Relaxed structures from a DFT study of interstitial C in GeSi3 (P-4m2)

They can include metastable forms and reference structures, such as a clean host or a free molecule. Learned potentials proposed many of the starting structures, and made any amorphous part.

A periodic cell (CGe12Si36, charge +2), relaxed in r2SCAN:
49
Lattice="-3.8855 -7.7711 -5.4926 3.8855 -7.7711 5.4926 -7.7711 3.8855 5.4926" pbc="T T T"
C -3.889 -7.776 -4.392
Si -3.864 -6.027 -3.861
Si -5.895 -5.837 -2.654
Si -1.874 -9.714 -2.642
Si -1.928 -11.721 -1.409
Si -1.929 -7.76 -1.355
Si -5.829 -3.862 -1.387
Si -1.959 -3.831 -1.383
Si -5.862 -7.763 -1.325
Ge -3.88 -7.738 0.003
Ge -7.774 -3.877 0.034
Ge -3.898 -3.874 0.029
Ge -0.011 -3.677 0.005
Si -0.034 -9.817 1.319
Si -3.838 -9.701 1.334
Si -0.053 -5.742 1.32
Si -7.78 -5.817 1.422
Si -3.898 -5.82 1.415
Si -7.763 -1.92 1.4
Si -3.887 -1.935 1.419
Si -0.016 -1.752 1.634
Si -5.787 -9.652 2.626
Si -1.933 -9.73 2.719
Si -1.943 -5.824 2.728
Si -5.839 -5.832 2.762
Si -5.836 -1.92 2.763
Si -9.621 -1.925 2.851
Si -2.028 -1.934 2.86
Si -5.595 -11.646 3.849
Si 1.726 -7.794 3.824
Si -1.919 -7.78 4.045
Si -5.821 -7.798 4.073
Si -5.834 -3.877 4.076
Si -1.943 -3.911 4.096
Si -5.835 0.04 4.088
Ge -3.866 -7.794 5.446
Ge -7.758 -8 5.485
Ge 0.007 -7.797 5.479
Ge -7.754 -3.896 5.495
Ge -3.895 -3.896 5.474
Ge 0.012 -3.888 5.463
Ge -3.931 0.022 5.525
Si -3.872 -5.851 6.828
Si 0.065 -5.84 6.826
Si -3.885 -1.95 6.848
Si -5.85 -5.913 8.108
Si -1.896 -5.879 8.13
Si -5.87 -1.902 8.117
Ge -3.88 -3.874 10.204

A periodic cell (CGe12Si36, charge +4), relaxed in r2SCAN:
49
Lattice="-3.8855 -7.7711 -5.4926 3.8855 -7.7711 5.4926 -7.7711 3.8855 5.4926" pbc="T T T"
Si -1.958 -9.699 -2.757
Si -5.613 -5.838 -2.785
Si -1.988 -5.819 -1.909
Si -1.949 -11.664 -1.409
Si -5.82 -7.755 -1.384
Si -5.772 -3.907 -1.411
Si -1.953 -8.011 -1.127
Si -1.945 -3.649 -1.108
Ge -7.781 -3.958 -0.136
Ge -3.869 -11.657 -0.012
Ge -3.967 -7.787 0.102
Ge 0.068 -7.8 0.097
Ge -3.965 -3.838 0.119
Ge 0.074 -3.844 0.111
Si 0.216 -13.62 1.209
Si -7.934 -1.959 1.21
Si -7.808 -5.82 1.38
Si -3.876 -9.773 1.472
Si 0.033 -9.786 1.472
Si -3.892 -5.814 1.477
Si 0.005 -5.827 1.46
Si -3.995 -1.881 1.501
Si -0.037 -1.885 1.477
C -9.679 -1.959 1.812
Si -5.863 -9.718 2.703
Si -5.879 -5.796 2.703
Si -6.033 -1.921 2.722
Si -1.917 -9.722 2.761
Si -1.938 -5.819 2.766
Si -1.996 -1.926 2.776
Si -5.83 -11.696 4.004
Si -5.844 -7.752 4.014
Si -1.907 -7.771 4.1
Si 1.942 -7.786 4.079
Si -5.872 -3.875 4.075
Si -1.941 -3.884 4.122
Si -5.872 0.019 4.079
Ge -7.749 -7.714 5.403
Ge -3.907 -7.714 5.367
Ge -3.916 -3.883 5.444
Ge -3.913 0.014 5.438
Ge 0.024 -7.775 5.482
Si -3.853 -5.848 6.867
Si 0.137 -5.844 6.907
Si -3.904 -1.943 6.865
Si -5.776 -5.852 8.228
Si -1.879 -5.851 8.151
Si -5.809 -1.945 8.233
Ge -3.862 -3.965 10.882

A periodic cell (CGe12Si36), relaxed in r2SCAN:
49
Lattice="-3.8855 -7.7711 -5.4926 3.8855 -7.7711 5.4926 -7.7711 3.8855 5.4926" pbc="T T T"
Si -3.935 -6.144 -3.932
C -2.615 -6.725 -2.813
Si -5.917 -5.875 -2.729
Si -2.175 -7.92 -1.543
Si -1.89 -11.81 -1.357
Si -5.857 -7.818 -1.397
Si -5.84 -3.912 -1.432
Si -1.916 -3.659 -1.394
Ge -0.123 -7.794 -0.164
Ge -3.941 -7.869 0.043
Ge -7.773 -3.869 0.015
Ge -3.885 -3.939 -0.043
Ge -0.034 -0.117 -0.04
Si -0.038 -9.755 1.292
Si -0.004 -5.881 1.305
Si -7.506 -1.834 1.252
Si -3.915 -9.796 1.419
Si -3.87 -5.881 1.365
Si -7.758 -5.828 1.405
Si -3.801 -1.989 1.355
Si 0.057 -2.027 1.411
Si -1.938 -9.749 2.705
Si -5.809 -5.848 2.731
Si -1.908 -5.829 2.674
Si -1.888 -1.978 2.729
Si -5.696 -1.935 2.727
Si -9.276 -1.489 2.657
Si -5.844 -9.753 2.755
Si -9.678 -6 2.768
Si -1.878 -7.769 3.983
Si 1.936 -7.784 4.034
Si -5.844 -3.892 4.046
Si -5.84 -11.668 4.107
Si -5.816 -7.804 4.081
Si -1.926 -3.913 4.052
Si -5.803 0.005 4.056
Ge -3.799 -7.682 5.373
Ge 0.011 -7.812 5.456
Ge -3.885 -3.868 5.451
Ge 0.006 -3.943 5.482
Ge -7.733 -0.019 5.459
Ge -3.896 -0.001 5.499
Ge -7.691 -7.964 5.599
Si -3.871 -5.801 6.848
Si -0.04 -5.878 6.865
Si -3.889 -1.951 6.881
Si -5.854 -5.741 8.131
Si -1.953 -5.823 8.225
Si -5.843 -1.991 8.195

A periodic cell (CGe12Si36, atomic moments summing to 0.8 μB), relaxed in r2SCAN:
49
Lattice="-3.8855 -7.7711 -5.4926 3.8855 -7.7711 5.4926 -7.7711 3.8855 5.4926" pbc="T T T"
Si -3.966 -6.116 -3.988
C -2.689 -6.632 -2.78
Si -5.926 -5.895 -2.732
Si -2.169 -7.862 -1.529
Si -1.885 -11.75 -1.364
Si -5.871 -7.829 -1.398
Si -5.827 -3.922 -1.444
Si -1.885 -3.673 -1.351
Ge -0.107 -7.77 -0.152
Ge -3.961 -7.859 0.041
Ge -7.762 -3.909 -0.003
Ge -3.876 -3.945 -0.039
Ge 0.074 -11.841 0.112
Si -0.032 -9.753 1.303
Si 0.008 -5.87 1.322
Si -7.501 -1.89 1.254
Si -3.905 -9.797 1.408
Si -7.752 -5.855 1.403
Si -3.876 -5.882 1.377
Si -3.793 -1.991 1.352
Si 0.066 -2.018 1.414
Si -9.275 -1.389 2.581
Si -5.839 -9.752 2.748
Si -1.936 -9.75 2.703
Si -5.813 -5.866 2.744
Si -1.906 -5.836 2.676
Si -5.694 -1.955 2.717
Si -1.887 -1.984 2.725
Si -9.678 -5.949 2.765
Si -1.88 -7.773 3.987
Si 1.941 -7.756 4.035
Si -5.842 -3.9 4.044
Si -5.831 -11.682 4.087
Si -5.814 -7.819 4.096
Si -1.935 -3.921 4.052
Si -5.809 -0.013 4.052
Ge -3.795 -7.732 5.384
Ge -7.795 3.753 5.443
Ge 0.015 -7.816 5.452
Ge -3.893 -3.898 5.459
Ge 0.006 -3.943 5.47
Ge -7.718 -0.013 5.486
Ge -3.907 -0.028 5.498
Si -0.042 -5.882 6.858
Si -3.884 -5.836 6.855
Si -3.887 -1.972 6.88
Si -5.857 -5.751 8.162
Si -1.957 -5.843 8.22
Si -5.832 -1.957 8.204

A periodic cell (CGe12Si36, charge -2), relaxed in r2SCAN:
49
Lattice="-3.8855 -7.7711 -5.4926 3.8855 -7.7711 5.4926 -7.7711 3.8855 5.4926" pbc="T T T"
Si -5.772 -5.848 -2.821
C -2.028 -7.785 -2.486
Si -1.945 -11.397 -1.493
Si -5.735 -7.798 -1.471
Si -1.93 -4.344 -1.477
Si -5.778 -3.924 -1.467
Si -1.957 -7.135 -0.804
Ge -7.73 -3.919 -0.104
Ge -3.863 -11.632 -0.037
Ge -3.839 -3.981 -0.043
Ge -3.977 -7.783 0.198
Ge 0.069 -7.745 0.219
Si -0.056 -13.592 1.19
Si -0.055 -2.042 1.228
Si -7.721 -1.938 1.235
Si -7.763 -5.865 1.286
Si -3.851 -1.992 1.327
Si -3.905 -9.774 1.458
Si 0.077 -9.768 1.456
Si -3.967 -5.8 1.496
Si 0.078 -5.753 1.481
Si -9.737 -2.207 2.362
Si -9.757 -5.632 2.501
Si -1.91 -9.734 2.733
Si -1.928 -5.794 2.733
Si -5.83 -1.959 2.661
Si -1.903 -1.979 2.688
Si 1.983 -9.868 2.836
Si -5.858 -9.728 2.756
Si -5.915 -5.782 2.77
Si -1.914 -7.755 4.026
Si 1.932 -7.777 3.955
Si -5.802 -0.02 3.992
Si -5.854 -11.686 4.052
Si -5.849 -7.752 4.05
Si -1.962 -3.874 4.088
Si -5.92 -3.849 4.1
Ge 0.032 -7.79 5.44
Ge 3.817 -7.834 5.4
Ge -7.809 -7.69 5.418
Ge -3.865 -7.739 5.407
Ge -7.768 -0.11 5.373
Ge -3.828 -0.03 5.383
Ge -3.937 -3.888 5.481
Si 0.037 -5.839 6.828
Si -3.918 -5.843 6.871
Si -3.895 -1.925 6.862
Si -1.93 -5.835 8.162
Si -5.787 -1.788 8.291

A periodic cell (CGe12Si36, charge -1, atomic moments summing to 0.4 μB), relaxed in r2SCAN:
49
Lattice="-3.8855 -7.7711 -5.4926 3.8855 -7.7711 5.4926 -7.7711 3.8855 5.4926" pbc="T T T"
Si -5.788 -5.841 -2.813
C -1.971 -7.832 -2.52
Si -1.941 -11.434 -1.487
Si -5.749 -7.796 -1.48
Si -1.938 -4.228 -1.505
Si -5.79 -3.915 -1.462
Si -1.938 -7.344 -0.811
Ge -7.739 -3.908 -0.096
Ge -3.863 -11.62 -0.034
Ge -3.848 -3.953 -0.043
Ge -4.008 -7.755 0.197
Ge 0.119 -7.724 0.228
Si -0.057 -13.582 1.223
Si -0.06 -2.032 1.232
Si -7.753 -5.868 1.271
Si -3.86 -1.98 1.337
Si -7.73 -1.936 1.257
Si 0.048 -9.758 1.44
Si -3.905 -9.755 1.458
Si -3.963 -5.776 1.497
Si 0.066 -5.739 1.486
Si -9.738 -2.22 2.415
Si -9.748 -5.679 2.47
Si -5.861 -9.73 2.749
Si -1.92 -9.724 2.736
Si -1.933 -5.793 2.742
Si -5.834 -1.958 2.666
Si -1.908 -1.976 2.686
Si -5.917 -5.788 2.766
Si -5.848 -11.684 4.049
Si -5.845 -7.757 4.047
Si -1.917 -7.756 4.034
Si 1.938 -7.786 3.996
Si -5.807 -0.022 3.994
Si -5.902 -3.85 4.089
Si -1.955 -3.87 4.09
Ge 0.022 -7.781 5.45
Ge -7.8 -7.696 5.418
Ge -3.869 -7.748 5.409
Ge -7.776 -0.098 5.372
Ge -3.834 -0.033 5.379
Ge -3.93 -3.884 5.476
Si 0.029 -5.825 6.834
Si -3.902 -5.846 6.855
Si -3.892 -1.927 6.854
Si -1.933 -5.836 8.168
Si -5.8 -5.962 8.271
Si -5.785 -1.82 8.279
Ge -3.933 -3.927 10.906

A periodic cell (CGe12Si36, charge +1, atomic moments summing to 0.5 μB), relaxed in r2SCAN:
49
Lattice="-3.8855 -7.7711 -5.4926 3.8855 -7.7711 5.4926 -7.7711 3.8855 5.4926" pbc="T T T"
Si -3.933 -6.117 -3.963
C -2.649 -6.656 -2.752
Si -5.913 -5.888 -2.723
Si -2.175 -7.91 -1.506
Si -1.888 -11.778 -1.357
Si -5.875 -7.83 -1.4
Si -5.827 -3.914 -1.445
Si -1.912 -3.656 -1.359
Ge -3.975 -7.859 0.046
Ge -7.77 -3.911 -0.019
Ge -3.894 -3.946 -0.034
Si -7.51 -1.876 1.213
Si -0.031 -9.739 1.312
Si -0.003 -5.885 1.328
Si -3.818 -1.989 1.35
Si -3.905 -9.796 1.406
Si -3.872 -5.881 1.375
Si -7.755 -5.843 1.398
Si 0.04 -2.03 1.409
Si -9.237 -1.446 2.648
Si -5.842 -9.748 2.74
Si -1.939 -9.747 2.704
Si -9.687 -5.975 2.746
Si -5.815 -5.854 2.731
Si -1.914 -5.836 2.685
Si -1.909 -1.986 2.729
Si -5.718 -1.946 2.727
Si -1.881 -7.777 3.992
Si -5.845 -3.9 4.043
Si -5.829 -11.675 4.074
Si -5.813 -7.809 4.074
Si 1.946 -7.767 4.052
Si -1.933 -3.918 4.056
Si -5.807 -0.003 4.051
Ge -7.877 -3.897 5.341
Ge -3.808 -7.69 5.372
Ge -7.775 3.753 5.448
Ge 0.011 -7.814 5.455
Ge -3.891 -3.88 5.453
Ge 0.006 -3.943 5.474
Ge -7.72 -0.036 5.472
Ge -3.909 -0.017 5.498
Ge -7.682 -7.928 5.593
Si -3.865 -5.812 6.849
Si -0.024 -5.881 6.856
Si -3.889 -1.961 6.877
Si -5.838 -5.738 8.143
Si -1.942 -5.838 8.214
Si -5.833 -1.977 8.199

A periodic cell (CGe12Si36), relaxed in r2SCAN:
49
Lattice="-3.8855 -7.7711 -5.4926 3.8855 -7.7711 5.4926 -7.7711 3.8855 5.4926" pbc="T T T"
Si -5.762 -5.815 -2.787
C -1.958 -7.776 -2.539
Si -1.922 -11.406 -1.461
Si -5.741 -7.773 -1.465
Si -1.913 -4.118 -1.478
Si -5.765 -3.893 -1.434
Si -1.919 -7.721 -0.783
Ge -7.711 -3.877 -0.068
Ge -3.841 -11.598 -0.004
Ge -3.827 -3.913 -0.021
Ge -4.016 -7.756 0.222
Si -0.022 -13.55 1.261
Si -7.708 -5.841 1.29
Si -0.042 -1.998 1.262
Si -7.694 -1.905 1.284
Si -3.832 -1.949 1.363
Si -3.887 -9.749 1.508
Si 0.065 -9.742 1.463
Si -3.895 -5.75 1.501
Si 0.071 -5.714 1.489
Si -9.716 -5.626 2.461
Si -9.695 -2.142 2.461
Si -1.888 -1.956 2.713
Si -5.8 -1.936 2.687
Si -5.846 -9.717 2.781
Si -1.893 -9.701 2.766
Si -5.863 -5.784 2.766
Si -1.898 -5.774 2.774
Si 1.968 -7.76 4.04
Si -5.781 -0.004 4.016
Si -5.817 -11.668 4.078
Si -5.816 -7.741 4.067
Si -1.886 -7.737 4.059
Si -5.849 -3.84 4.084
Si -1.927 -3.847 4.117
Ge -7.773 -7.674 5.434
Ge -3.839 -7.727 5.426
Ge -7.744 -0.06 5.392
Ge -3.819 -0.01 5.406
Ge 0.047 -7.753 5.476
Ge -3.901 -3.86 5.501
Ge -7.594 -3.825 5.725
Si -3.86 -5.826 6.867
Si 0.056 -5.801 6.862
Si -3.866 -1.904 6.875
Si -1.904 -5.815 8.197
Si -5.767 -5.922 8.264
Si -5.768 -1.81 8.28
Ge -3.895 -3.89 10.935

A periodic cell (CGe12Si36), relaxed in r2SCAN:
49
Lattice="-3.8855 -7.7711 -5.4926 3.8855 -7.7711 5.4926 -7.7711 3.8855 5.4926" pbc="T T T"
C -3.831 -7.777 -4.343
Si -3.835 -6.053 -3.838
Si -5.856 -5.804 -2.675
Si -1.888 -9.752 -2.642
Si -1.909 -11.741 -1.384
Si -5.854 -7.767 -1.376
Si -1.901 -7.754 -1.397
Si -5.867 -3.864 -1.357
Si -1.936 -3.813 -1.339
Ge 0 -7.777 0.018
Ge -3.864 -7.737 -0.033
Ge -7.829 -3.862 0.035
Ge -3.905 -3.868 0.034
Ge 0.004 -3.628 0.04
Si -0.03 -9.851 1.315
Si -3.827 -9.692 1.315
Si -0.037 -5.721 1.329
Si -7.808 -5.824 1.407
Si -3.897 -5.827 1.408
Si -7.79 -1.904 1.402
Si -3.882 -1.937 1.425
Si 0.009 -1.73 1.656
Si -5.779 -9.649 2.593
Si -1.93 -9.741 2.724
Si -5.857 -5.829 2.744
Si -1.939 -5.816 2.733
Si -5.847 -1.912 2.748
Si -1.993 -1.971 2.831
Si -9.631 -1.87 2.854
Si -5.656 -11.626 3.83
Si 1.759 -7.814 3.807
Si -1.902 -7.781 4.039
Si -5.839 -7.804 4.052
Si -5.848 -3.877 4.073
Si -1.964 -3.917 4.118
Si -5.853 0.049 4.076
Ge -3.869 -7.789 5.427
Ge -7.754 -8.046 5.507
Ge 0.037 -7.802 5.468
Ge -3.913 -3.905 5.488
Ge 0.017 -3.902 5.472
Ge -3.915 0.028 5.485
Si -3.893 -5.863 6.838
Si 0.066 -5.851 6.84
Si -3.898 -1.937 6.836
Si -5.872 -5.933 8.114
Si -1.899 -5.874 8.119
Si -5.87 -1.898 8.132
Ge -3.899 -3.876 10.273

A periodic cell (CGe12Si36, charge -1, atomic moments summing to 0.4 μB), relaxed in r2SCAN:
49
Lattice="-3.8855 -7.7711 -5.4926 3.8855 -7.7711 5.4926 -7.7711 3.8855 5.4926" pbc="T T T"
Si -1.966 -5.865 -2.757
Si -5.788 -5.834 -2.788
Si -5.774 -7.771 -1.477
Si -1.867 -11.459 -1.368
Si -1.957 -7.79 -1.447
Si -5.818 -3.916 -1.41
Si -1.895 -4.018 -1.329
Ge -7.695 -7.719 -0.08
Ge -0.052 -7.873 -0.006
Ge -3.874 -7.813 -0.011
Ge -7.786 -3.882 -0.013
Ge -3.886 -3.942 0.021
Ge 0.056 -4.07 0.141
Si -0.002 -13.622 1.325
Si -0.05 -1.969 1.312
Si -3.77 -9.764 1.378
Si -3.935 -5.881 1.406
Si -7.779 -5.82 1.385
Si -7.784 -1.96 1.416
Si 0.083 -9.767 1.458
Si -3.922 -2.027 1.46
Si -0.054 -6.11 1.56
Si -5.674 -9.709 2.724
C 1.212 -6.66 2.717
Si -9.762 -5.767 2.675
Si -1.939 -1.984 2.739
Si 1.985 -9.859 2.821
Si -1.869 -9.749 2.76
Si -2.029 -5.882 2.777
Si -5.854 -5.829 2.762
Si -5.855 -1.989 2.791
Si 1.679 -7.874 3.958
Si -5.855 -11.651 4.061
Si -5.809 -7.775 4.082
Si -1.973 -7.817 4.125
Si -5.851 -3.907 4.143
Si -1.943 -3.924 4.089
Si -5.829 -0.038 4.119
Ge 3.739 -7.745 5.331
Ge -3.899 -7.778 5.527
Ge -7.725 -7.741 5.514
Ge -3.878 -3.877 5.534
Ge 0.035 -3.945 5.464
Ge -0.062 -7.872 5.574
Si -3.62 -1.854 6.791
Si 0.014 -5.88 6.892
Si -3.875 -5.834 6.93
Si -1.926 -5.852 8.258
Si -5.203 -1.654 8.414

A periodic cell (CGe12Si36, charge -1, atomic moments summing to 0.4 μB), relaxed in r2SCAN:
49
Lattice="-3.8855 -7.7711 -5.4926 3.8855 -7.7711 5.4926 -7.7711 3.8855 5.4926" pbc="T T T"
Ge -3.826 -7.672 -5.371
Si -1.946 -9.704 -2.723
Si -5.862 -5.808 -2.722
Si -1.951 -5.489 -2.706
Si -1.993 -11.782 -1.509
Si -1.987 -7.638 -1.502
Si -5.85 -7.769 -1.406
Si -5.838 -3.873 -1.392
Si -1.914 -3.6 -1.141
Ge -3.884 -7.76 -0.028
Ge -7.817 -3.856 -0.006
Ge -3.934 -3.897 0.067
Ge 0.051 -3.923 0.123
Si -0.118 -9.769 1.123
Si -3.86 -9.726 1.345
Si -3.911 -5.854 1.412
Si 0.029 -5.917 1.418
Si -7.808 -5.829 1.371
Si -7.822 -1.878 1.373
Si -3.934 -1.929 1.426
Si 0.039 -1.909 1.415
Si 0.004 -13.497 1.469
Si -1.892 -9.759 2.672
Si -5.834 -9.737 2.669
Si -5.864 -5.85 2.722
Si -1.934 -5.847 2.712
Si -5.883 -1.917 2.731
Si -1.937 -1.917 2.707
Si 1.937 -6.057 2.769
C 2.093 -9.647 3.823
Si -5.851 -7.814 4.014
Si -1.858 -7.819 3.989
Si -5.863 -3.882 4.025
Si -1.915 -3.873 4.005
Si -5.885 -11.628 4.076
Si -5.889 0.009 4.082
Si 1.979 -7.925 4.317
Ge -7.843 -7.866 5.346
Ge -3.816 -7.841 5.31
Ge -3.873 -3.857 5.359
Ge -7.831 -3.849 5.39
Ge -0.005 -3.912 5.462
Ge -3.932 -0.014 5.477
Ge -0.034 -7.736 5.556
Si -3.785 -5.865 6.612
Si -0.065 -5.8 6.939
Si -3.922 -1.991 6.853
Si -5.831 -6.201 7.585
Si -2.041 -5.809 8.236

A periodic cell (CGe24Si72), relaxed in r2SCAN:
97
Lattice="7.7711 0 -10.9852 3.8855 11.6566 -5.4926 7.7711 3.8855 10.9852" pbc="T T T"
Si 9.728 9.698 -13.728
Si 13.343 11.557 -12.538
Si 9.714 7.76 -12.38
Si 9.671 11.628 -12.357
Ge 7.774 7.739 -10.966
Ge 11.665 7.787 -10.989
Ge 11.602 11.616 -10.938
Ge 7.875 3.743 -10.805
Si 11.678 5.866 -9.579
Si 7.756 9.683 -9.555
Si 15.507 13.585 -9.642
Si 7.786 5.799 -9.547
Si 11.635 9.7 -9.546
Si 7.698 1.653 -9.434
C 8.996 1.111 -8.297
Si 10.15 2.415 -8.271
Si 13.604 9.729 -8.253
Si 5.824 5.824 -8.232
Si 9.741 5.974 -8.239
Si 5.816 9.705 -8.215
Si 9.7 9.75 -8.216
Si 5.827 3.87 -6.908
Si 5.815 7.759 -6.881
Si 13.622 7.795 -6.895
Si 9.721 7.857 -6.863
Si 5.822 11.657 -6.874
Si 9.714 11.679 -6.873
Si 13.603 11.664 -6.905
Si 9.793 4.14 -6.806
Ge 7.783 3.881 -5.516
Ge 7.77 7.793 -5.493
Ge 11.681 7.803 -5.486
Ge 15.539 11.647 -5.49
Ge 7.763 11.684 -5.458
Ge 11.677 11.654 -5.478
Ge 11.741 3.948 -5.435
Si 3.886 1.924 -4.091
Si 7.779 1.935 -4.107
Si 3.877 5.788 -4.087
Si 7.792 5.838 -4.114
Si 3.874 9.654 -4.123
Si 7.773 9.724 -4.071
Si 11.697 9.714 -4.051
Si 15.555 9.708 -4.072
Si 11.753 13.611 -4.103
Si 15.574 13.591 -4.093
Si 11.703 5.887 -4.049
Si 5.839 1.942 -2.757
Si 9.713 1.952 -2.76
Si 5.85 5.806 -2.785
Si 9.73 5.842 -2.754
Si 5.81 9.6 -2.775
Si 1.961 1.938 -2.726
Si 1.945 5.805 -2.717
Si 13.637 5.838 -2.707
Si 9.729 9.725 -2.748
Si 13.644 9.673 -2.685
Si 13.655 13.592 -2.735
Si 13.559 3.84 -1.458
Si 5.886 3.893 -1.453
Si 1.959 3.861 -1.359
Si 9.729 3.895 -1.418
Si 5.833 7.707 -1.417
Si 9.727 7.781 -1.408
Si 13.606 11.645 -1.392
Si 9.696 11.679 -1.422
Si 13.685 7.725 -1.29
Ge 7.63 11.722 -0.174
Ge 3.966 3.978 -0.064
Ge 7.797 3.899 -0.013
Ge 11.656 3.875 -0.008
Ge 7.772 7.779 -0.018
Ge 11.667 7.76 0.01
Ge 11.643 11.66 -0.005
Ge 15.515 15.505 0.026
Si 4.149 2.049 1.312
Si 7.723 9.775 1.308
Si 7.763 5.841 1.392
Si 11.601 5.813 1.4
Si 11.653 9.713 1.397
Si 11.648 13.594 1.411
Si 9.68 5.82 2.748
Si 5.841 5.855 2.75
Si 9.673 9.721 2.687
Si 9.67 13.561 2.699
Si 5.977 1.982 2.763
Si 13.498 5.795 2.772
Si 5.873 3.921 4.1
Si 9.715 3.88 4.096
Si 9.7 7.78 4.062
Si 9.689 11.631 4.064
Ge 11.598 15.464 5.427
Ge 7.794 3.891 5.517
Ge 7.785 7.773 5.504
Ge 11.65 7.751 5.478
Ge 11.622 11.602 5.479
Si 7.794 5.835 6.915

A periodic cell (CGe24Si72, charge -1, atomic moments summing to 0.3 μB), relaxed in r2SCAN:
97
Lattice="7.7711 0 -10.9852 3.8855 11.6566 -5.4926 7.7711 3.8855 10.9852" pbc="T T T"
Si 9.712 9.704 -13.726
Si 9.725 7.745 -12.405
Si 9.707 11.64 -12.374
Si 13.61 11.733 -12.363
Ge 11.693 7.759 -11.021
Ge 11.664 11.675 -10.983
Si 7.758 1.914 -9.555
Si 7.778 5.81 -9.58
Si 11.664 5.817 -9.606
Si 7.767 9.674 -9.579
Si 11.683 9.714 -9.615
Si 15.579 13.611 -9.551
Si 9.745 9.694 -8.278
Si 13.621 9.731 -8.251
Si 5.818 1.934 -8.212
Si 9.702 1.978 -8.21
Si 5.848 5.822 -8.217
Si 9.731 5.833 -8.246
Si 5.833 9.684 -8.206
Si 5.819 3.885 -6.867
Si 9.712 3.912 -6.873
Si 9.764 7.785 -6.942
Si 13.613 7.781 -6.918
Si 5.83 11.643 -6.886
Si 9.716 11.597 -6.911
Si 13.606 11.669 -6.902
Si 5.838 7.742 -6.844
Ge 7.765 3.922 -5.453
Ge 11.68 3.895 -5.482
Ge 7.844 7.838 -5.548
Ge 11.683 7.786 -5.51
Ge 3.89 11.619 -5.466
Ge 15.549 11.648 -5.488
Ge 7.781 11.661 -5.49
Ge 11.654 11.669 -5.508
Ge 3.974 7.627 -5.314
Si 8.029 5.931 -4.162
Si 11.61 13.672 -4.192
Si 3.879 1.881 -4.131
Si 7.772 1.954 -4.075
Si 11.772 5.849 -4.101
Si 7.786 9.736 -4.087
Si 11.642 9.728 -4.103
Si 15.481 9.699 -4.095
Si 15.537 13.6 -4.095
Si 3.807 5.564 -3.965
Si 3.908 9.675 -4.05
Si 5.808 1.833 -2.779
C 5.071 5.044 -2.806
Si 9.871 5.867 -2.757
Si 13.554 13.599 -2.808
Si 1.967 1.926 -2.744
Si 9.727 1.958 -2.749
Si 13.671 5.823 -2.738
Si 9.721 9.735 -2.743
Si 13.56 9.708 -2.749
Si 17.383 9.674 -2.736
Si 5.856 9.834 -2.733
Si 6.422 6.158 -2.566
Si 5.542 3.81 -1.589
Si 1.904 3.859 -1.375
Si 9.689 3.921 -1.433
Si 13.609 3.878 -1.39
Si 9.743 7.797 -1.395
Si 13.601 7.768 -1.397
Si 9.734 11.681 -1.408
Si 13.59 11.665 -1.427
Si 5.941 8.002 -1.313
Ge 7.604 3.974 -0.212
Ge 3.834 3.835 0.045
Ge 11.635 3.888 -0.011
Ge 15.519 7.737 0.023
Ge 11.67 7.775 0.015
Ge 15.547 11.635 -0.015
Ge 7.796 11.696 0.007
Ge 11.668 11.655 0.009
Ge 15.509 15.486 -0.019
Ge 7.85 7.871 0.078
Si 7.734 5.826 1.322
Si 3.862 1.922 1.441
Si 11.649 5.822 1.409
Si 11.682 9.716 1.422
Si 11.671 13.592 1.42
Si 7.837 9.795 1.462
Si 5.838 1.956 2.727
Si 5.831 5.837 2.724
Si 9.661 5.786 2.687
Si 9.76 9.739 2.798
Si 9.753 13.564 2.802
Si 9.674 7.724 4.023
Si 5.833 3.894 4.074
Si 9.691 3.857 4.057
Si 9.804 11.626 4.205
Ge 11.587 7.696 5.428
Ge 7.77 3.875 5.492
Ge 7.771 7.762 5.478
Si 7.815 5.821 6.89
